Orthorhombic CaPbHf2O6 from first principles

CaPbHf2O6 was modelled from BaPbHf2O6 (Imm2; itself a constructed crystal) by replacing Ba by Ca.

We optimised the atoms and lattice with plane-wave HSE06 in our DFT code, keeping the symmetry. For comparison we relaxed it with r2SCAN (our DFT code) and the machine-learned potential SevenNet-0+D3(BJ).

Computing times, on virtual CPUs of a shared AMD EPYC server
Method | k-points | One run
HSE06 (our DFT code) | 6×6×6 | 2.9 min on 4 CPUs
HSE06 (VASP) | 3×3×3 | not given
r2SCAN (our DFT code) | 6×6×6 | 1.9 min on 1 CPU
r2SCAN+rVV10 (our DFT code) | 6×6×6 | 56 s on 1 CPU
RS-DDH+SOC (our DFT code) | 4×4×4 | 5 min on 6 CPUs
HSE06+BSE (VASP) | 5×5×5 | not given
SevenNet-0+D3(BJ) | n/a | under 1 s on 1 CPU
One run is the wall time to compute the 10-atom cell from scratch, at fixed geometry with those k-points, plus any analysis of its bands, orbitals and charges, which differs between methods. One run of RS-DDH+SOC (our DFT code) leaves out the run for its permittivity. Semilocal runs correct the energies, forces and stresses of HSE06 (VASP) for a coarse k-mesh, and a single run's time leaves them out. The time of a method with +BSE in its name includes its semilocal bands and screening, but not the run whose gap it borrows.

Spin-orbit coupling is left out of the properties listed below, though the crystal holds Pb.

data_CaPbHf2O6
_symmetry_space_group_name_H-M 'Imm2'
_symmetry_Int_Tables_number 44
_cell_length_a 5.787
_cell_length_b 8.062
_cell_length_c 5.746
_cell_angle_alpha 90
_cell_angle_beta 90
_cell_angle_gamma 90
loop_
_atom_site_label
_atom_site_fract_x
_atom_site_fract_y
_atom_site_fract_z
O1 0 0 0.3809
O2 0.5 0 0.0682
O3 0.2596 0.3028 0.2513
Ca1 0 0 0.9676
Hf1 0 0.2491 0.49
Pb1 0 0.5 0.0064

Ca has 5 O at 2.37 to 2.45 Å; Hf has 6 O at 2.07 to 2.10 Å; Pb has 5 O at 2.52 to 2.60 Å.

Band gap (eV): HSE06 gives 4.49, r2SCAN gives 3.83
Formation energy (eV/atom): HSE06 gives −2.993, r2SCAN gives −3.184, SevenNet-0+D3(BJ) gives −3.089
Volume per atom (Å³): HSE06 gives 13.40, r2SCAN gives 13.39, SevenNet-0+D3(BJ) gives 13.37
Harmonic-mean hole mass (m_e): r2SCAN gives 1.78
Highest TO phonon at Γ (cm⁻¹): SevenNet-0+D3(BJ) gives 790

In HSE06 the gap is indirect; the valence edge is mainly O p and Pb s. Excitons were added by the Bethe-Salpeter equation (HSE06+BSE, in VASP), on PBEsol bands moved rigidly to the gap of HSE06. The equation's k-mesh and limited bands can put its refractive index 5% off, or 10% near the absorption edge. HSE06's gap is often 1 to 3 eV too narrow in a wide-gap crystal, and about 1 eV in a thin film, which puts the excitons too low by as much, and an index up to 15% too high. In HSE06+BSE, the mean refractive index at 589 nm is 2.43.

At 0 K, PBEsol in our DFT code finds it unstable, with imaginary vibration at the zone centre (down to 47i cm⁻¹).